Relaxed surfaces of CsSrMnCrN4 (Pbcm)

Miller indices refer to the conventional cell with roughly a = 11.9 Å, b = 7.7 Å, c = 5.7 Å. A slab's termination, or an adsorbate's site, needn't be the most stable one. Unless it was free, the lattice is the bulk crystal's, which may come from another functional.

A (100) slab (4 Cr, 4 Cs, 4 Mn, 16 N and 4 Sr atoms), relaxed in PBEsol:
32
Lattice="5.7066 0 0 0 7.6284 0 0 0 26.2012" pbc="T T F"
Cs 4.28 4.186 8.173
Cs 1.427 7.257 8.173
N 1.427 4.486 9.337
N 4.28 6.956 9.337
N 0 1.907 9.557
N 2.853 1.907 9.557
Mn 4.28 1.032 9.94
Mn 1.427 2.783 9.94
Cr 1.427 4.837 11.059
Cr 4.28 6.606 11.059
N 0 5.721 11.6
N 2.853 5.721 11.6
N 4.28 0.656 11.736
N 1.427 3.159 11.736
Sr 1.427 0.476 12.047
Sr 4.28 3.338 12.047
Sr 1.427 4.291 14.155
Sr 4.28 7.152 14.155
N 4.28 4.47 14.465
N 1.427 6.973 14.465
N 0 1.907 14.601
N 2.853 1.907 14.601
Cr 1.427 1.023 15.142
Cr 4.28 2.791 15.142
Mn 4.28 4.846 16.261
Mn 1.427 6.597 16.261
N 0 5.721 16.644
N 2.853 5.721 16.644
N 1.427 0.672 16.864
N 4.28 3.142 16.864
Cs 4.28 0.371 18.028
Cs 1.427 3.443 18.028
